Relaxed structures: RbAlPH

In RbAlPH, every Al atom was replaced by Sc, Ga or In. Each began in the structure of RbAlPH, and the atoms and the lattice relaxed within its symmetry.

RbAlPH (P63mc), relaxed in r2SCAN (our DFT code):
{"group": "P6_3mc", "cell": {"a": 3.97, "c": 12.751}, "sites": [["Al", "2a", 0, 0, 0.2419], ["H", "2a", 0, 0, 0.1119], ["P", "2b", "1/3", "2/3", 0.2979], ["Rb", "2b", "1/3", "2/3", 0.9994]]}

RbAlPH (P63mc), relaxed in mBEEF (VASP):
{"group": "P6_3mc", "cell": {"a": 3.973, "c": 12.925}, "sites": [["Al", "2a", 0, 0, 0.2422], ["H", "2a", 0, 0, 0.1142], ["P", "2b", "1/3", "2/3", 0.2968], ["Rb", "2b", "1/3", "2/3", 0.9978]]}

RbScPH (P63mc), relaxed in PBEsol (our DFT code):
{"group": "P6_3mc", "cell": {"a": 4.223, "c": 13.11}, "sites": [["H", "2a", 0, 0, 0.1008], ["P", "2b", "1/3", "2/3", 0.3026], ["Rb", "2b", "1/3", "2/3", 0.9995], ["Sc", "2a", 0, 0, 0.2482]]}

RbScPH (P63mc), relaxed in mBEEF (VASP):
{"group": "P6_3mc", "cell": {"a": 4.294, "c": 13.483}, "sites": [["H", "2a", 0, 0, 0.104], ["P", "2b", "1/3", "2/3", 0.3016], ["Rb", "2b", "1/3", "2/3", 0.9967], ["Sc", "2a", 0, 0, 0.2487]]}

RbGaPH (P63mc), relaxed in PBEsol (our DFT code):
{"group": "P6_3mc", "cell": {"a": 3.94, "c": 12.499}, "sites": [["Ga", "2a", 0, 0, 0.2407], ["H", "2a", 0, 0, 0.1096], ["P", "2b", "1/3", "2/3", 0.3013], ["Rb", "2b", "1/3", "2/3", 0.9995]]}

RbGaPH (P63mc), relaxed in mBEEF (VASP):
{"group": "P6_3mc", "cell": {"a": 3.996, "c": 12.732}, "sites": [["Ga", "2a", 0, 0, 0.2406], ["H", "2a", 0, 0, 0.1128], ["P", "2b", "1/3", "2/3", 0.2987], ["Rb", "2b", "1/3", "2/3", 0.999]]}

RbInPH (P63mc), relaxed in PBEsol (our DFT code):
{"group": "P6_3mc", "cell": {"a": 4.198, "c": 12.693}, "sites": [["H", "2a", 0, 0, 0.0993], ["In", "2a", 0, 0, 0.243], ["P", "2b", "1/3", "2/3", 0.311], ["Rb", "2b", "1/3", "2/3", 0.9978]]}

RbInPH (P63mc), relaxed in mBEEF (VASP):
{"group": "P6_3mc", "cell": {"a": 4.237, "c": 13.161}, "sites": [["H", "2a", 0, 0, 0.1043], ["In", "2a", 0, 0, 0.2437], ["P", "2b", "1/3", "2/3", 0.3074], ["Rb", "2b", "1/3", "2/3", 0.9956]]}

RbGaPH (P63mc), held on the lattice of RbAlPH, relaxed in r2SCAN (our DFT code):
{"group": "P6_3mc", "cell": {"a": 3.97, "c": 12.751}, "sites": [["Ga", "2a", 0, 0, 0.2406], ["H", "2a", 0, 0, 0.1123], ["P", "2b", "1/3", "2/3", 0.2992], ["Rb", "2b", "1/3", "2/3", 0.999]]}

RbGaPH (P63mc), held on the lattice of RbAlPH, relaxed in PBEsol (our DFT code):
{"group": "P6_3mc", "cell": {"a": 3.958, "c": 12.574}, "sites": [["Ga", "2a", 0, 0, 0.2408], ["H", "2a", 0, 0, 0.1101], ["P", "2b", "1/3", "2/3", 0.3009], ["Rb", "2b", "1/3", "2/3", 0.9992]]}

RbGaPH (P63mc), held on the lattice of RbAlPH, relaxed in mBEEF (VASP):
{"group": "P6_3mc", "cell": {"a": 3.973, "c": 12.926}, "sites": [["Ga", "2a", 0, 0, 0.2413], ["H", "2a", 0, 0, 0.1149], ["P", "2b", "1/3", "2/3", 0.2985], ["Rb", "2b", "1/3", "2/3", 0.9964]]}
